Relaxed surfaces of Ni2Mn3O8 (R-3m)

Miller indices refer to the conventional cell with roughly a = 5.8 Å, c = 14.1 Å. A slab's termination, or an adsorbate's site, needn't be the most stable one. Unless it was free, the lattice is the bulk crystal's, which may come from another functional.

A (0001) slab with H added as an adsorbate (1 H, 12 Mn, 8 Ni and 32 O atoms, net moment 37 μB), relaxed in r2SCAN with the first 35 atoms held:
53
Lattice="5.7304 0 0 0 9.9254 0 0 0 23.9143" pbc="T T F"
Ni 0 0.003 6.128
O 1.345 0.77 7.243
O 4.386 0.77 7.243
O 0 3.285 7.293
O 2.865 3.363 7.316
O 1.49 5.77 7.326
O 4.241 5.77 7.326
O 2.865 8.297 7.321
O 0 8.382 7.258
Mn 1.45 4.154 8.229
Mn 4.281 4.154 8.229
Mn 2.865 6.58 8.244
Mn 0 1.692 8.316
Ni 2.865 1.663 8.318
Mn 1.447 9.083 8.333
Mn 4.284 9.083 8.333
Ni 0 6.608 8.371
O 2.865 4.964 9.232
O 0 0 9.26
O 1.315 2.535 9.313
O 4.415 2.535 9.313
O 0 4.817 9.309
O 1.546 7.53 9.335
O 4.184 7.53 9.335
O 2.865 9.815 9.324
Ni 0 3.341 10.679
Ni 2.865 8.239 10.735
O 0 1.765 12.091
O 1.319 4.049 12.079
O 4.411 4.049 12.079
O 2.865 6.763 12.105
O 1.55 9.044 12.101
O 4.18 9.044 12.101
O 2.865 1.654 12.155
O 0 6.616 12.183
Ni 2.865 4.961 13.038
Mn 1.428 2.484 13.076
Mn 4.303 2.484 13.076
Mn 1.384 7.388 13.146
Mn 4.347 7.388 13.147
Ni 0 9.918 13.099
Mn 2.865 9.902 13.12
Mn 0 4.948 13.177
O 2.865 3.215 14.146
O 0 3.293 14.103
O 1.371 5.793 14.09
O 4.36 5.793 14.09
O 0 8.187 14.096
O 1.498 0.91 14.205
O 4.233 0.91 14.205
O 2.865 8.057 14.301
H 2.864 7.641 15.173
Ni 2.865 1.683 15.28

A (0001) slab with H added as an adsorbate (1 H, 12 Mn, 8 Ni and 32 O atoms, net moment 37 μB), relaxed in r2SCAN with the first 35 atoms held:
53
Lattice="5.7304 0 0 0 9.9254 0 0 0 23.9143" pbc="T T F"
Ni 0 0.003 6.128
O 1.345 0.77 7.243
O 4.386 0.77 7.243
O 0 3.285 7.293
O 2.865 3.363 7.316
O 1.49 5.77 7.326
O 4.241 5.77 7.326
O 2.865 8.297 7.321
O 0 8.382 7.258
Mn 1.45 4.154 8.229
Mn 4.281 4.154 8.229
Mn 2.865 6.58 8.244
Mn 0 1.692 8.316
Ni 2.865 1.663 8.318
Mn 1.447 9.083 8.333
Mn 4.284 9.083 8.333
Ni 0 6.608 8.371
O 2.865 4.964 9.232
O 0 0 9.26
O 1.315 2.535 9.313
O 4.415 2.535 9.313
O 0 4.817 9.309
O 1.546 7.53 9.335
O 4.184 7.53 9.335
O 2.865 9.815 9.324
Ni 0 3.341 10.679
Ni 2.865 8.239 10.735
O 0 1.765 12.091
O 1.319 4.049 12.079
O 4.411 4.049 12.079
O 2.865 6.763 12.105
O 1.55 9.044 12.101
O 4.18 9.044 12.101
O 2.865 1.654 12.155
O 0 6.616 12.183
Ni 2.865 5.006 12.984
Mn 1.398 2.47 13.108
Mn 4.332 2.47 13.108
Ni 0 9.9 13.091
Mn 2.865 9.905 13.064
Mn 0 4.999 13.158
Mn 1.415 7.428 13.191
Mn 4.316 7.428 13.191
O 0 3.278 14.103
O 2.865 3.296 14.118
O 1.375 5.81 14.088
O 4.356 5.81 14.088
O 0 8.205 14.116
O 2.865 8.306 14.138
O 1.507 0.874 14.166
O 4.223 0.874 14.166
H 2.865 3.343 15.082
Ni 2.865 0.591 15.444

A (0001) slab (12 Mn, 8 Ni and 32 O atoms, net moment 36 μB), relaxed in r2SCAN with the first 35 atoms held:
52
Lattice="5.7304 0 0 0 9.9254 0 0 0 23.9143" pbc="T T F"
Ni 0 0.003 6.128
O 1.345 0.77 7.243
O 4.386 0.77 7.243
O 0 3.285 7.293
O 2.865 3.363 7.316
O 1.49 5.77 7.326
O 4.241 5.77 7.326
O 2.865 8.297 7.321
O 0 8.382 7.258
Mn 1.45 4.154 8.229
Mn 4.281 4.154 8.229
Mn 2.865 6.58 8.244
Mn 0 1.692 8.316
Ni 2.865 1.663 8.318
Mn 1.447 9.083 8.333
Mn 4.284 9.083 8.333
Ni 0 6.608 8.371
O 2.865 4.964 9.232
O 0 0 9.26
O 1.315 2.535 9.313
O 4.415 2.535 9.313
O 0 4.817 9.309
O 1.546 7.53 9.335
O 4.184 7.53 9.335
O 2.865 9.815 9.324
Ni 0 3.341 10.679
Ni 2.865 8.239 10.735
O 0 1.765 12.091
O 1.319 4.049 12.079
O 4.411 4.049 12.079
O 2.865 6.763 12.105
O 1.55 9.044 12.101
O 4.18 9.044 12.101
O 2.865 1.654 12.155
O 0 6.616 12.183
Ni 2.865 4.971 13.042
Mn 1.419 2.496 13.081
Mn 4.312 2.496 13.081
Ni 0 9.917 13.096
Mn 2.865 9.886 13.1
Mn 0 4.998 13.17
Mn 1.415 7.425 13.185
Mn 4.316 7.424 13.185
O 0 3.282 14.093
O 1.375 5.808 14.088
O 4.355 5.808 14.088
O 0 8.217 14.098
O 2.865 8.295 14.122
O 1.521 0.885 14.171
O 4.209 0.884 14.171
O 2.865 3.198 14.154
Ni 2.865 1.654 15.286

A (0001) slab (12 Mn, 8 Ni and 32 O atoms, net moment 36 μB), relaxed in HSE06+D4 with the first 35 atoms held:
52
Lattice="5.7304 0 0 0 9.9254 0 0 0 23.9143" pbc="T T F"
Ni 0 0.003 6.128
O 1.345 0.77 7.243
O 4.386 0.77 7.243
O 0 3.285 7.293
O 2.865 3.363 7.316
O 1.49 5.77 7.326
O 4.241 5.77 7.326
O 2.865 8.297 7.321
O 0 8.382 7.258
Mn 1.45 4.154 8.229
Mn 4.281 4.154 8.229
Mn 2.865 6.58 8.244
Mn 0 1.692 8.316
Ni 2.865 1.663 8.318
Mn 1.447 9.083 8.333
Mn 4.284 9.083 8.333
Ni 0 6.608 8.371
O 2.865 4.964 9.232
O 0 0 9.26
O 1.315 2.535 9.313
O 4.415 2.535 9.313
O 0 4.817 9.309
O 1.546 7.53 9.335
O 4.184 7.53 9.335
O 2.865 9.815 9.324
Ni 0 3.341 10.679
Ni 2.865 8.239 10.735
O 0 1.765 12.091
O 1.319 4.049 12.079
O 4.411 4.049 12.079
O 2.865 6.763 12.105
O 1.55 9.044 12.101
O 4.18 9.044 12.101
O 2.865 1.654 12.155
O 0 6.616 12.183
Ni 2.865 4.977 13.019
Mn 1.417 2.497 13.063
Mn 4.313 2.497 13.063
Ni 0 9.909 13.08
Mn 2.865 9.883 13.08
Mn 0 5.004 13.154
Mn 1.413 7.423 13.169
Mn 4.317 7.423 13.169
O 1.531 0.892 14.149
O 4.199 0.892 14.149
O 2.865 3.183 14.132
O 0 3.279 14.062
O 1.362 5.817 14.064
O 4.369 5.817 14.064
O 0 8.195 14.077
O 2.865 8.298 14.092
Ni 2.865 1.651 15.265

A (0001) slab with H added as an adsorbate (1 H, 12 Mn, 8 Ni and 32 O atoms, net moment 37 μB), relaxed in HSE06+D4 with the first 35 atoms held:
53
Lattice="5.7304 0 0 0 9.9254 0 0 0 23.9143" pbc="T T F"
Ni 0 0.003 6.128
O 1.345 0.77 7.243
O 4.386 0.77 7.243
O 0 3.285 7.293
O 2.865 3.363 7.316
O 1.49 5.77 7.326
O 4.241 5.77 7.326
O 2.865 8.297 7.321
O 0 8.382 7.258
Mn 1.45 4.154 8.229
Mn 4.281 4.154 8.229
Mn 2.865 6.58 8.244
Mn 0 1.692 8.316
Ni 2.865 1.663 8.318
Mn 1.447 9.083 8.333
Mn 4.284 9.083 8.333
Ni 0 6.608 8.371
O 2.865 4.964 9.232
O 0 0 9.26
O 1.315 2.535 9.313
O 4.415 2.535 9.313
O 0 4.817 9.309
O 1.546 7.53 9.335
O 4.184 7.53 9.335
O 2.865 9.815 9.324
Ni 0 3.341 10.679
Ni 2.865 8.239 10.735
O 0 1.765 12.091
O 1.319 4.049 12.079
O 4.411 4.049 12.079
O 2.865 6.763 12.105
O 1.55 9.044 12.101
O 4.18 9.044 12.101
O 2.865 1.654 12.155
O 0 6.616 12.183
Ni 2.865 4.964 13.008
Mn 1.431 2.479 13.057
Mn 4.3 2.479 13.057
Mn 1.382 7.385 13.131
Mn 4.349 7.385 13.131
Ni 0 9.908 13.074
Mn 2.865 9.889 13.121
Mn 0 4.947 13.158
O 2.865 3.2 14.121
O 0 3.294 14.067
O 1.357 5.798 14.062
O 4.373 5.798 14.062
O 0 8.163 14.074
O 1.504 0.921 14.194
O 4.227 0.921 14.194
O 2.865 8.026 14.287
H 2.865 7.563 15.131
Ni 2.865 1.685 15.263
